Relaxed point defects in Rb2Zn3Sn2S8 (C2)

Each is one defect in a periodic cell, named by the atoms that it adds and removes. Nearby atoms may have rearranged, and its site needn't be the most stable one. Unless it was free, the lattice is the bulk crystal's, which may come from another functional.

Rb in place of one S atom (Rb9S31Sn8Zn12, charge -3), relaxed in r2SCAN:
60
Lattice="10.8058 0 0.0091 5.3931 0 10.8135 2.6966 -12.4413 5.4067" pbc="T T T"
S 9.338 -1.366 1.291
S 3.942 -1.294 1.341
Sn 5.414 -2.658 2.7
Sn 10.911 -2.705 2.815
S 9.374 -4.378 3.905
S 9.443 -8.322 3.979
Rb 6.713 -6.254 4.029
Rb 12.644 -0.134 4.026
S 4.104 -8.296 4.118
Rb 12.219 -6.118 4.063
S 4.005 -4.004 4.135
S 6.896 -1.407 4.109
Sn 10.896 -9.778 5.233
Zn 8.023 -3.121 5.31
Zn 8.106 -12.424 5.422
Sn 5.362 -9.774 5.54
Zn 3.372 -2.728 6.001
S 3.69 -0.563 6.451
S 3.799 -11.173 6.73
S 9.586 -11.145 6.704
S 12.148 -8.306 6.692
S 6.808 -8.247 6.702
Rb 9.612 -6.188 6.658
S 12.292 -3.979 6.713
S 9.198 -1.618 6.687
Rb 4.062 -6.271 6.816
S 6.924 -4.515 6.781
Zn 8.336 -9.555 7.881
Sn 5.252 -2.938 7.951
Sn 10.842 -2.651 8.123
Zn 13.456 -9.65 8.154
S 7.164 -10.966 9.125
S 9.529 -8.085 9.32
S 6.744 -1.425 9.342
S 11.964 -11.12 9.376
S 14.84 -8.373 9.41
Rb 12.225 -6.19 9.439
S 9.5 -4.147 9.438
Rb 6.721 -6.346 9.489
S 12.24 -1.313 9.527
S 14.826 -4.369 9.669
Zn 8.18 -12.346 10.655
Zn 8.006 -2.79 10.739
Zn 16.093 -0.211 10.666
Sn 10.71 -9.565 10.753
Zn 13.547 -2.842 10.822
Sn 5.616 -9.884 11.074
Zn 12.581 -12.05 11.391
Rb 14.951 -6.393 12.143
S 6.779 -4.235 12.058
S 9.568 -11.107 12.18
S 12.078 -8.203 12.187
Rb 9.491 -6.058 12.166
S 12.116 -4.156 12.189
S 7.071 -8.075 12.295
S 14.316 -11.358 12.5
Zn 8.209 -9.645 13.512
Zn 13.317 -9.683 13.594
S 17.612 -11.177 14.625
S 12.028 -11.185 14.913

Rb in place of one S atom (Rb9S31Sn8Zn12, charge +2, atomic moments summing to 0.7 μB), loosely relaxed in r2SCAN:
60
Lattice="10.8058 0 0.0091 5.3931 0 10.8135 2.6966 -12.4413 5.4067" pbc="T T T"
S 4.039 -1.237 1.334
S 9.358 -1.171 1.36
Sn 9.985 -3.485 1.751
Sn 5.493 -2.6 2.688
Rb 12.314 -1.269 3.524
S 4.037 -8.285 4.049
Rb 12.153 -6.174 4.048
S 4.054 -4.057 4.017
S 9.431 -8.331 4.103
Rb 6.794 -6.168 4.069
S 9.563 -4.085 4.134
S 6.883 -1.208 4.052
Zn 8.101 -2.741 5.318
Zn 8.108 -12.342 5.401
Sn 10.829 -9.766 5.438
Sn 5.388 -9.736 5.408
Zn 3.278 -3.027 5.868
S 12.259 -4.078 6.737
S 9.372 -1.305 6.722
S 4.012 -11.146 6.83
S 6.754 -8.324 6.791
S 12.144 -8.288 6.81
Rb 4.084 -6.326 6.799
Rb 9.451 -6.21 6.757
S 6.753 -4.089 6.762
S 9.485 -11.188 6.862
S 4.054 -1.182 6.866
Zn 8.086 -9.756 8.082
Zn 13.472 -9.703 8.116
Sn 10.849 -2.625 8.093
Sn 5.537 -2.603 8.195
S 12.197 -1.061 9.315
S 6.729 -11.255 9.375
S 12.1 -11.151 9.408
S 14.867 -8.35 9.434
S 9.382 -8.288 9.416
S 9.52 -4.091 9.439
Rb 6.757 -6.159 9.51
Rb 12.183 -6.2 9.48
S 6.934 -1.167 9.487
S 14.857 -3.977 9.557
Zn 13.375 -2.419 10.676
Zn 8.157 -12.417 10.823
Sn 5.451 -9.774 10.778
Sn 10.699 -9.706 10.802
Zn 8.164 -2.695 10.77
Zn 13.107 -11.949 11.259
S 12.269 -4.004 12.114
S 6.793 -8.342 12.163
S 12.099 -8.345 12.211
Rb 14.787 -6.67 12.19
Rb 9.485 -6.201 12.16
S 6.95 -4.042 12.224
S 9.474 -11.17 12.264
S 14.917 -11.154 12.297
Zn 8.11 -9.727 13.547
Zn 13.473 -9.716 13.606
S 12.093 -11.174 14.792
S 17.539 -11.163 14.788
Zn 8.086 -12.427 16.192

Rb in place of one S atom (Rb9S31Sn8Zn12, charge -2, atomic moments summing to 0.7 μB), relaxed in r2SCAN:
60
Lattice="10.8058 0 0.0091 5.3931 0 10.8135 2.6966 -12.4413 5.4067" pbc="T T T"
Zn 5.359 -0.012 0.028
S 9.316 -1.396 1.264
S 3.869 -1.241 1.329
Sn 5.475 -2.732 2.641
Sn 10.858 -2.685 2.829
S 9.324 -4.373 3.941
S 9.411 -8.335 3.952
Rb 6.681 -6.278 4.006
Rb 12.111 -6.189 4.037
S 4.074 -8.339 4.117
S 3.906 -4.209 4.12
S 7.01 -1.329 4.063
Rb 2.082 -0.391 4.145
Sn 10.821 -9.789 5.253
Zn 8.061 -2.987 5.261
Sn 5.352 -9.811 5.524
Zn 3.165 -3.096 5.892
S 9.547 -11.188 6.726
S 12.081 -8.318 6.695
Rb 4.032 -6.363 6.74
Rb 9.434 -6.207 6.676
S 6.697 -4.247 6.732
S 12.087 -4.06 6.699
S 9.152 -1.535 6.736
S 4.126 -1.229 6.748
S 6.793 -8.324 6.767
S 3.862 -11.175 6.88
Zn 8.304 -9.661 7.97
Sn 5.525 -2.689 8.145
Zn 13.435 -9.607 8.168
Sn 10.748 -2.646 8.167
S 7.194 -11.064 9.326
S 14.816 -4.135 9.308
S 12.01 -11.115 9.395
S 14.768 -8.198 9.37
S 9.494 -8.149 9.36
Rb 12.153 -6.188 9.371
S 9.366 -4.15 9.434
Rb 6.705 -6.312 9.456
S 12.194 -1.317 9.521
S 6.861 -1.228 9.479
Zn 8.351 -12.427 10.743
Sn 10.703 -9.616 10.794
Zn 13.5 -2.827 10.774
Zn 16.087 -0.091 10.81
Zn 8.042 -2.765 10.855
Sn 16.264 -9.76 10.982
Zn 12.733 -12.079 11.335
S 12.228 -4.313 12.013
S 6.674 -4.215 12.017
Rb 14.894 -6.27 12.074
S 12.113 -8.265 12.183
Rb 9.464 -6.09 12.162
S 9.554 -11.115 12.28
S 6.982 -8.104 12.263
S 14.454 -11.463 12.524
Zn 8.135 -9.649 13.505
Zn 13.369 -9.751 13.553
S 17.595 -11.191 14.68
S 12.048 -11.188 14.883

Rb in place of one S atom (Rb9S31Sn8Zn12, charge -4, atomic moments summing to 0.7 μB), loosely relaxed in r2SCAN:
60
Lattice="10.8058 0 0.0091 5.3931 0 10.8135 2.6966 -12.4413 5.4067" pbc="T T T"
S 3.766 -1.201 1.212
S 9.336 -1.374 1.287
Sn 5.446 -2.596 2.668
Sn 10.897 -2.688 2.851
S 9.437 -8.324 3.95
S 9.389 -4.385 3.942
Rb 12.721 -0.131 3.929
Rb 6.711 -6.235 4.032
S 4.106 -8.274 4.132
Rb 12.223 -6.096 4.077
S 4.033 -4.074 4.184
S 7.011 -1.39 4.252
Sn 10.873 -9.775 5.227
Zn 8.037 -3.14 5.369
Sn 5.369 -9.777 5.52
Zn 3.364 -2.77 5.964
S 3.662 -0.588 6.428
S 3.763 -11.139 6.697
S 9.553 -11.146 6.681
S 6.802 -8.259 6.713
S 12.128 -8.299 6.682
Rb 9.624 -6.184 6.673
S 12.288 -3.991 6.745
S 9.199 -1.619 6.733
Rb 4.06 -6.281 6.826
S 6.936 -4.553 6.814
Zn 8.339 -9.555 7.89
Sn 5.234 -2.957 7.903
Zn 13.451 -9.631 8.156
Sn 10.851 -2.649 8.157
S 7.225 -10.965 9.185
S 11.953 -11.102 9.349
S 9.534 -8.077 9.326
S 6.688 -1.424 9.287
S 14.859 -8.391 9.42
Rb 12.23 -6.182 9.44
Rb 6.73 -6.338 9.516
S 9.481 -4.141 9.462
S 14.854 -4.373 9.641
S 12.254 -1.323 9.567
Zn 16.072 -0.223 10.643
Zn 8.217 -12.41 10.702
Zn 7.971 -2.758 10.716
Sn 10.704 -9.569 10.766
Zn 13.545 -2.897 10.85
Zn 10.746 -0.021 10.814
Sn 5.641 -9.904 11.102
Zn 12.591 -12.108 11.317
Rb 14.945 -6.365 12.141
S 6.75 -4.208 12.076
S 9.558 -11.081 12.22
S 12.08 -8.186 12.17
Rb 9.497 -6.005 12.196
S 12.199 -4.262 12.166
S 7.074 -8.046 12.305
S 14.301 -11.376 12.449
Zn 13.322 -9.682 13.542
Zn 8.211 -9.611 13.523
S 17.598 -11.156 14.614
S 12.04 -11.154 14.867

Zn in place of one S atom (Rb8S31Sn8Zn13, charge +2), relaxed in r2SCAN:
60
Lattice="10.8058 0 0.0091 5.3931 0 10.8135 2.6966 -12.4413 5.4067" pbc="T T T"
S 3.98 -1.331 1.339
S 9.39 -1.289 1.39
Zn 2.369 -0.316 2.733
Sn 5.465 -2.709 2.764
Sn 11.141 -2.376 2.796
S 4.008 -8.36 4.046
Rb 12.114 -6.21 4.045
S 3.97 -4.109 4.049
S 9.628 -3.928 4.03
S 9.417 -8.338 4.057
Rb 6.778 -6.221 4.058
S 6.83 -1.231 4.053
Zn 8.181 -2.713 5.35
Sn 5.399 -9.784 5.369
Sn 10.77 -9.791 5.43
Zn 5.392 -0.087 5.448
Zn 3.037 -2.971 5.772
Rb 9.432 -6.199 6.723
S 6.769 -4.108 6.694
S 12.155 -4.129 6.745
S 3.928 -11.194 6.8
S 6.706 -8.386 6.806
S 12.116 -8.345 6.811
Rb 4.038 -6.33 6.777
S 9.344 -1.288 6.831
S 9.446 -11.234 6.87
S 3.974 -1.248 6.868
Zn 8.059 -9.806 8.065
Zn 13.387 -9.73 8.192
Sn 5.469 -2.706 8.154
Sn 10.83 -2.67 8.157
S 6.584 -11.323 9.403
S 12.064 -11.232 9.411
S 9.339 -8.382 9.427
S 9.441 -4.154 9.436
S 14.824 -4.142 9.438
S 14.787 -8.369 9.472
Rb 6.722 -6.236 9.471
Rb 12.119 -6.241 9.491
S 12.244 -1.28 9.507
S 6.854 -1.244 9.465
Zn 8.037 -2.82 10.75
Zn 16.064 -0.112 10.749
Sn 10.701 -9.765 10.831
Sn 16.105 -9.776 10.877
Zn 13.568 -2.722 10.869
Zn 13.185 -12.126 11.149
S 6.767 -4.109 12.148
S 9.396 -11.212 12.249
S 6.72 -8.369 12.16
S 12.121 -8.364 12.184
Rb 9.407 -6.226 12.157
Rb 14.871 -6.09 12.212
S 12.138 -4.138 12.171
S 14.868 -11.246 12.341
Zn 8.044 -9.772 13.529
Zn 13.46 -9.731 13.566
S 12.105 -11.238 14.791
S 17.478 -11.192 14.783
Zn 13.525 -12.411 16.201

Zn in place of one S atom (Rb8S31Sn8Zn13, charge +4), loosely relaxed in r2SCAN:
60
Lattice="10.8058 0 0.0091 5.3931 0 10.8135 2.6966 -12.4413 5.4067" pbc="T T T"
Zn 10.52 -0.04 0.096
S 4.078 -1.245 1.332
S 9.218 -1.211 1.506
Sn 10.743 -2.644 2.696
Sn 5.503 -2.667 2.811
S 4.012 -8.475 3.968
Rb 6.706 -6.205 4.09
Rb 12.14 -6.128 4.054
S 9.441 -4.073 4.096
S 4.018 -4.031 4.085
S 12.197 -1.197 4.108
S 6.872 -1.147 4.08
S 9.364 -8.194 4.177
Zn 8.236 -12.418 5.429
Sn 10.814 -9.641 5.418
Zn 8.155 -2.633 5.428
Zn 2.753 -2.653 5.487
Zn 5.45 -0.078 5.517
S 4.001 -11.109 6.665
Rb 4.022 -6.136 6.692
S 9.579 -11.182 6.831
S 12.158 -8.206 6.779
Rb 9.51 -6.066 6.821
S 6.777 -4.019 6.76
S 12.176 -4.019 6.768
S 9.354 -1.16 6.777
S 3.93 -1.132 6.833
Zn 5.383 -12.386 8.028
Zn 13.446 -9.603 8.092
Sn 5.397 -2.579 8.085
Sn 10.814 -2.555 8.118
Zn 8.595 -10.025 8.459
S 14.994 -8.265 9.208
S 6.807 -11.117 9.437
S 12.16 -11.085 9.401
S 12.302 -1.19 9.445
S 9.476 -8.277 9.537
Rb 6.786 -6.056 9.484
Rb 12.195 -6.103 9.473
S 9.431 -3.989 9.481
S 14.898 -4.001 9.506
S 6.75 -1.059 9.559
Sn 16.131 -9.626 10.792
Zn 13.478 -2.658 10.828
Zn 8.081 -2.632 10.778
Zn 13.459 -12.302 10.887
Sn 10.91 -9.669 10.911
S 6.649 -8.161 12.112
S 14.915 -11.087 12.235
S 12.25 -8.198 12.205
Rb 9.444 -6.134 12.177
Rb 14.844 -6.085 12.162
S 12.15 -4.075 12.179
S 6.792 -3.985 12.165
S 9.424 -11.053 12.324
Zn 7.839 -9.594 13.408
Zn 13.619 -9.569 13.494
S 12.437 -11.207 14.687
S 17.457 -11.116 14.788
Sn 10.215 -10.679 15.129

Zn in place of one S atom (Rb8S31Sn8Zn13, charge -2), loosely relaxed in r2SCAN:
60
Lattice="10.8058 0 0.0091 5.3931 0 10.8135 2.6966 -12.4413 5.4067" pbc="T T T"
Zn 10.726 -0.152 0.205
S 9.202 -1.472 1.287
S 3.918 -1.298 1.352
Sn 5.378 -2.666 2.716
Sn 10.906 -2.71 2.651
Zn 12.499 -0.72 3.651
S 4.017 -8.026 3.833
Rb 12.157 -6.149 4.027
S 9.368 -4.221 3.98
S 6.817 -1.248 4.045
S 9.571 -8.293 4.075
Rb 6.736 -6.265 4.059
S 3.875 -3.909 4.103
Zn 8.14 -2.761 5.295
Zn 13.352 -2.307 5.401
Sn 5.193 -9.771 5.472
Sn 10.851 -9.798 5.455
Rb 4.061 -6.24 6.656
Rb 9.511 -6.196 6.707
S 6.763 -4.089 6.724
S 12.187 -3.984 6.652
S 9.403 -1.283 6.664
S 9.462 -11.203 6.848
S 6.892 -8.214 6.751
S 12.244 -8.406 6.855
S 4.009 -1.16 6.867
S 3.868 -11.684 7.354
Zn 8.113 -9.671 8.038
Sn 5.396 -2.672 8.122
Sn 10.767 -2.666 8.072
Zn 13.47 -9.906 8.22
S 6.789 -11.183 9.387
S 14.848 -8.39 9.41
Rb 6.749 -6.296 9.36
Rb 12.151 -6.265 9.426
S 9.432 -4.156 9.393
S 14.767 -4.193 9.361
S 9.514 -8.369 9.472
S 6.797 -1.297 9.537
S 12.154 -1.294 9.466
S 12.158 -11.275 9.593
Zn 13.402 -2.823 10.739
Sn 5.431 -9.763 10.814
Zn 8.048 -2.825 10.812
Zn 8.135 -12.423 10.867
Sn 10.817 -9.791 10.931
Zn 13.702 -12.424 10.99
S 6.719 -4.336 11.954
S 6.76 -8.295 12.143
Rb 9.421 -6.185 12.063
Rb 14.844 -6.212 12.124
S 12.23 -8.292 12.186
S 12.049 -4.188 12.157
S 9.426 -11.153 12.34
S 14.979 -11.106 12.377
Zn 13.544 -9.684 13.599
Zn 8.132 -9.603 13.585
S 12.198 -11.117 14.74
S 17.69 -11.151 14.916
Zn 13.432 -12.369 16.183

Zn in place of one S atom (Rb8S31Sn8Zn13, charge +3, atomic moments summing to 0.7 μB), relaxed in r2SCAN:
60
Lattice="10.8058 0 0.0091 5.3931 0 10.8135 2.6966 -12.4413 5.4067" pbc="T T T"
Zn 10.611 -0.033 0.078
S 4.057 -1.236 1.319
S 9.25 -1.233 1.451
Sn 10.74 -2.65 2.693
Sn 5.483 -2.653 2.797
S 4.013 -8.264 3.935
Rb 6.706 -6.218 4.071
Rb 12.149 -6.129 4.065
S 9.432 -4.069 4.096
S 4.016 -4.029 4.079
S 6.87 -1.162 4.081
S 12.187 -1.217 4.124
S 9.411 -8.17 4.165
Zn 8.211 -12.388 5.392
Sn 10.832 -9.642 5.419
Zn 8.139 -2.645 5.445
Zn 2.755 -2.66 5.491
Zn 5.45 -0.079 5.526
Rb 4.013 -6.179 6.669
S 6.765 -4.072 6.743
S 9.59 -11.194 6.82
S 3.949 -11.092 6.781
S 12.148 -8.215 6.815
Rb 9.511 -6.07 6.811
S 12.171 -4.03 6.769
S 3.95 -1.176 6.845
S 9.356 -1.169 6.789
Zn 5.357 -12.376 8.042
Zn 13.452 -9.626 8.129
Sn 5.386 -2.653 8.115
Sn 10.815 -2.565 8.126
Zn 8.612 -10.039 8.454
S 14.984 -8.244 9.239
S 6.816 -11.121 9.433
S 12.141 -11.091 9.421
S 9.473 -8.266 9.511
Rb 6.784 -6.066 9.484
Rb 12.182 -6.121 9.473
S 14.846 -4.092 9.489
S 9.44 -4.013 9.483
S 6.743 -1.182 9.516
S 12.3 -1.21 9.455
Sn 16.146 -9.626 10.787
Zn 8.055 -2.661 10.771
Zn 13.486 -2.696 10.812
Zn 13.455 -12.298 10.9
Sn 10.896 -9.662 10.909
S 6.649 -8.144 12.099
S 14.933 -11.085 12.229
S 12.267 -8.19 12.177
Rb 9.448 -6.126 12.161
Rb 14.841 -6.094 12.171
S 12.145 -4.076 12.188
S 6.785 -4.019 12.186
S 9.393 -11.016 12.269
Zn 7.897 -9.505 13.434
Zn 13.64 -9.557 13.495
S 12.456 -11.096 14.726
S 17.511 -11.077 14.79
Sn 10.152 -10.565 15.135

Zn in place of one Rb atom (Rb7S32Sn8Zn13, charge +1), relaxed in r2SCAN:
60
Lattice="10.8058 0 0.0091 5.3931 0 10.8135 2.6966 -12.4413 5.4067" pbc="T T T"
S 3.919 -1.162 1.351
S 9.345 -1.2 1.405
Sn 5.361 -2.599 2.674
Sn 10.825 -2.619 2.708
S 4.03 -8.218 3.923
S 6.847 -1.192 3.987
S 12.242 -1.162 4.031
S 9.357 -8.268 4.069
S 9.447 -4.053 4.067
S 4.027 -4.014 4.059
Rb 6.591 -6.098 4.186
Rb 12.284 -6.098 4.213
Sn 5.352 -9.763 5.101
Sn 10.762 -9.735 5.357
Zn 8.101 -2.642 5.392
Zn 13.497 -2.636 5.41
Zn 10.789 0 5.411
Zn 5.502 -0.125 5.484
S 4.008 -11.084 6.694
S 6.722 -8.506 6.748
S 12.113 -8.283 6.718
Rb 9.451 -6.112 6.748
S 6.774 -4.052 6.723
S 9.5 -11.22 6.8
S 12.181 -4.024 6.771
S 3.954 -1.198 6.784
S 9.342 -1.192 6.769
Zn 13.238 -9.787 8.013
Zn 5.375 -9.805 8.108
Zn 8.337 -9.764 8.133
Sn 5.357 -2.687 8.082
Sn 10.78 -2.617 8.104
Rb 6.592 -6.171 9.324
Rb 12.318 -6.157 9.299
S 12.078 -11.191 9.407
S 9.465 -8.246 9.437
S 6.8 -1.226 9.402
S 6.77 -11.056 9.521
S 14.863 -8.508 9.491
S 9.406 -4.067 9.454
S 14.815 -4.057 9.512
S 12.212 -1.21 9.46
Zn 16.064 -0.142 10.697
Sn 10.805 -9.702 10.83
Zn 8.077 -2.65 10.792
Zn 13.47 -2.655 10.83
Sn 16.207 -9.773 11.137
S 12.202 -8.252 12.142
Rb 9.462 -6.1 12.081
S 9.425 -11.108 12.229
Rb 14.828 -6.095 12.24
S 6.766 -4.067 12.15
S 12.139 -4.06 12.164
S 6.727 -8.188 12.268
S 14.808 -11.234 12.365
Zn 8.081 -9.672 13.503
Zn 13.464 -9.677 13.517
S 12.129 -11.228 14.674
S 17.533 -11.132 14.757
Zn 13.462 -12.436 16.204

Zn in place of one Rb atom (Rb7S32Sn8Zn13, charge +2, atomic moments summing to 0.7 μB), relaxed in r2SCAN:
60
Lattice="10.8058 0 0.0091 5.3931 0 10.8135 2.6966 -12.4413 5.4067" pbc="T T T"
S 3.923 -1.157 1.351
S 9.345 -1.192 1.4
Sn 5.371 -2.569 2.672
Sn 10.821 -2.587 2.715
S 4.028 -8.228 3.918
S 6.85 -1.181 3.991
S 12.245 -1.146 4.031
S 9.36 -8.279 4.071
S 4.018 -4.002 4.057
S 9.455 -4.043 4.082
Rb 6.588 -6.145 4.186
Rb 12.288 -6.147 4.215
Sn 5.348 -9.771 5.096
Sn 10.766 -9.743 5.362
Zn 8.103 -2.614 5.389
Zn 13.493 -2.601 5.407
Zn 5.506 -0.087 5.482
S 4.008 -11.089 6.694
S 6.727 -8.522 6.744
S 12.122 -8.293 6.718
S 6.769 -4.037 6.719
S 9.508 -11.23 6.804
Rb 9.45 -6.169 6.754
S 12.189 -4.014 6.771
S 3.956 -1.185 6.778
S 9.341 -1.181 6.766
Zn 13.24 -9.79 8.027
Zn 5.372 -9.807 8.105
Zn 8.338 -9.778 8.135
Sn 5.364 -2.641 8.088
Sn 10.778 -2.585 8.104
Rb 6.578 -6.226 9.308
Rb 12.324 -6.206 9.297
S 12.067 -11.202 9.403
S 9.464 -8.251 9.434
S 9.394 -4.054 9.445
S 6.803 -1.21 9.416
S 6.765 -11.07 9.517
S 14.856 -8.523 9.493
S 14.821 -4.045 9.514
S 12.213 -1.208 9.466
Zn 16.062 -0.095 10.701
Zn 13.485 -12.409 10.818
Sn 10.801 -9.71 10.829
Zn 8.078 -2.627 10.799
Zn 13.467 -2.636 10.836
Sn 16.208 -9.785 11.136
S 12.198 -8.258 12.137
Rb 9.462 -6.15 12.071
S 9.441 -11.115 12.245
S 6.766 -4.055 12.153
S 12.132 -4.058 12.156
S 6.725 -8.193 12.264
Rb 14.829 -6.141 12.254
S 14.814 -11.242 12.372
Zn 8.079 -9.677 13.497
Zn 13.464 -9.681 13.513
S 12.128 -11.234 14.666
S 17.519 -11.133 14.74
Zn 13.462 -12.408 16.203

Zn in place of one Sn atom (Rb8S32Sn7Zn13, charge -2), relaxed in r2SCAN:
60
Lattice="10.8058 0 0.0091 5.3931 0 10.8135 2.6966 -12.4413 5.4067" pbc="T T T"
S 9.403 -1.264 1.338
S 3.975 -1.262 1.353
Sn 5.396 -2.67 2.692
Sn 10.803 -2.669 2.702
S 4.037 -8.264 4.035
S 9.491 -8.32 4.006
S 6.822 -1.265 4.047
Rb 6.723 -6.375 4.083
Rb 12.185 -6.265 4.076
S 4.038 -4.119 4.065
S 9.429 -4.132 4.052
S 12.228 -1.274 4.065
Zn 8.015 -12.318 5.358
Sn 10.799 -9.78 5.412
Zn 5.396 -9.67 5.406
Zn 2.7 -2.712 5.413
Zn 8.094 -2.712 5.402
Zn 2.777 -12.321 5.466
Rb 4.072 -6.371 6.732
Rb 9.413 -6.264 6.747
S 9.452 -11.182 6.84
S 4.123 -11.087 6.79
S 6.753 -8.264 6.78
S 12.109 -8.32 6.816
S 6.758 -4.119 6.751
S 12.173 -4.132 6.772
S 3.973 -1.264 6.767
S 9.37 -1.274 6.76
Zn 13.554 -9.791 8.047
Zn 8.028 -9.674 8.019
Sn 5.4 -2.669 8.122
Sn 10.799 -2.667 8.12
S 6.743 -11.18 9.374
S 12.138 -11.184 9.391
Rb 6.746 -6.274 9.437
S 9.444 -8.332 9.461
S 14.811 -8.323 9.473
Rb 12.138 -6.246 9.464
S 9.422 -4.132 9.463
S 14.82 -4.137 9.463
S 6.819 -1.261 9.464
S 12.196 -1.264 9.489
Zn 8.093 -12.411 10.812
Zn 13.495 -12.422 10.818
Sn 5.389 -9.777 10.8
Sn 10.797 -9.777 10.827
Zn 8.093 -2.7 10.815
Zn 13.497 -2.703 10.817
S 14.855 -11.184 12.245
S 6.74 -8.329 12.166
S 12.18 -8.323 12.162
Rb 9.443 -6.275 12.191
Rb 14.854 -6.246 12.172
S 6.767 -4.135 12.166
S 12.175 -4.137 12.175
S 9.442 -11.179 12.253
Zn 13.44 -9.792 13.587
Zn 8.157 -9.675 13.609
S 17.544 -11.183 14.802
S 12.067 -11.087 14.838

Sn in place of one S atom (Rb8S31Sn9Zn12, charge -2), loosely relaxed in r2SCAN:
60
Lattice="10.8058 0 0.0091 5.3931 0 10.8135 2.6966 -12.4413 5.4067" pbc="T T T"
S 9.203 -1.395 1.294
S 3.447 -0.711 1.311
Sn 5.33 -2.672 2.448
Sn 10.69 -2.678 2.682
S 4.099 -8.242 3.944
Rb 6.763 -6.201 4.038
S 9.571 -8.27 4.063
Rb 12.221 -6.193 4.092
S 4.021 -4.199 4.131
S 9.465 -4.157 4.118
S 6.837 -1.335 4.092
S 12.119 -1.281 4.061
Zn 2.703 -2.773 5.336
Zn 7.927 -12.331 5.408
Sn 5.448 -9.757 5.35
Sn 10.843 -9.8 5.449
Zn 8.087 -2.707 5.413
Zn 5.442 -0.08 5.388
S 6.878 -8.208 6.714
Rb 4.082 -6.309 6.727
S 6.809 -4.202 6.724
S 3.901 -1.283 6.704
S 9.425 -11.174 6.836
S 12.301 -8.453 6.83
Rb 9.523 -6.212 6.786
S 12.136 -4.099 6.814
S 9.358 -1.256 6.809
Sn 4.143 -11.552 6.987
Sn 5.33 -2.764 7.97
Zn 8.126 -9.642 8.065
Sn 10.772 -2.645 8.168
Zn 13.635 -9.783 8.395
S 6.682 -1.291 9.262
S 6.828 -11.123 9.386
Rb 12.166 -6.257 9.435
S 14.825 -4.206 9.385
S 12.091 -11.157 9.476
S 9.476 -8.285 9.47
S 14.934 -8.218 9.546
Rb 6.798 -6.175 9.465
S 9.359 -4.005 9.57
S 12.131 -1.308 9.629
Zn 16.064 -0.171 10.72
Sn 5.494 -9.736 10.82
Zn 13.4 -2.938 10.825
Zn 7.987 -2.474 10.806
Zn 13.459 -12.419 10.871
Sn 10.76 -9.757 10.907
S 12.201 -8.278 12.144
S 12.337 -4.47 12.131
S 6.759 -4.025 12.145
S 14.924 -11.154 12.204
S 6.827 -8.292 12.203
Rb 14.981 -6.233 12.207
Rb 9.474 -6.128 12.165
S 9.402 -11.183 12.286
Zn 13.629 -9.633 13.463
Zn 8.119 -9.719 13.594
S 12.273 -11.04 14.625
S 17.483 -11.192 14.754

Sn in place of one Rb atom (Rb7S32Sn9Zn12, charge +1), loosely relaxed in r2SCAN:
60
Lattice="10.8058 0 0.0091 5.3931 0 10.8135 2.6966 -12.4413 5.4067" pbc="T T T"
S 9.387 -1.335 1.329
S 3.982 -1.315 1.377
Sn 5.451 -2.682 2.703
Sn 10.808 -2.723 2.701
S 9.443 -8.368 4.041
S 4.03 -8.341 4.027
S 12.188 -1.217 4
Rb 6.72 -6.332 4.078
Rb 12.19 -6.332 4.086
S 9.439 -4.175 4.076
S 3.996 -4.106 4.137
S 6.835 -1.269 4.059
Zn 8.144 -2.706 5.328
Zn 8.078 -12.415 5.432
Sn 10.8 -9.803 5.43
Sn 5.368 -9.744 5.443
Zn 13.468 -2.542 5.372
Zn 13.503 -12.394 5.468
Rb 9.451 -6.292 6.746
Sn 4.085 -5.255 6.741
S 12.265 -4.106 6.702
S 6.744 -8.303 6.792
S 12.167 -8.341 6.765
S 6.606 -4.096 6.785
S 9.366 -1.318 6.759
S 3.967 -1.171 6.765
S 4.071 -11.192 6.879
S 9.456 -11.214 6.864
Zn 8.081 -9.741 8.097
Zn 13.506 -9.728 8.115
Sn 10.806 -2.685 8.128
Sn 5.454 -2.444 8.165
S 14.851 -4.081 9.319
S 6.719 -11.198 9.362
S 12.12 -11.196 9.365
S 9.441 -8.344 9.444
S 14.855 -8.329 9.441
Rb 6.717 -6.307 9.448
Rb 12.189 -6.329 9.415
S 9.424 -4.166 9.418
S 12.21 -1.266 9.463
S 6.912 -1.188 9.533
Zn 8.105 -12.372 10.789
Zn 13.461 -12.413 10.811
Sn 10.798 -9.789 10.814
Sn 16.176 -9.796 10.818
Zn 8.122 -2.764 10.83
Zn 13.421 -2.713 10.83
Rb 9.436 -6.292 12.148
S 6.746 -8.376 12.187
S 12.157 -8.347 12.187
Rb 14.856 -6.296 12.179
S 6.766 -4.175 12.15
S 12.162 -4.184 12.166
S 9.479 -11.216 12.251
S 14.839 -11.223 12.252
Zn 8.098 -9.78 13.527
Zn 13.479 -9.782 13.535
S 12.103 -11.191 14.828
S 17.534 -11.225 14.811
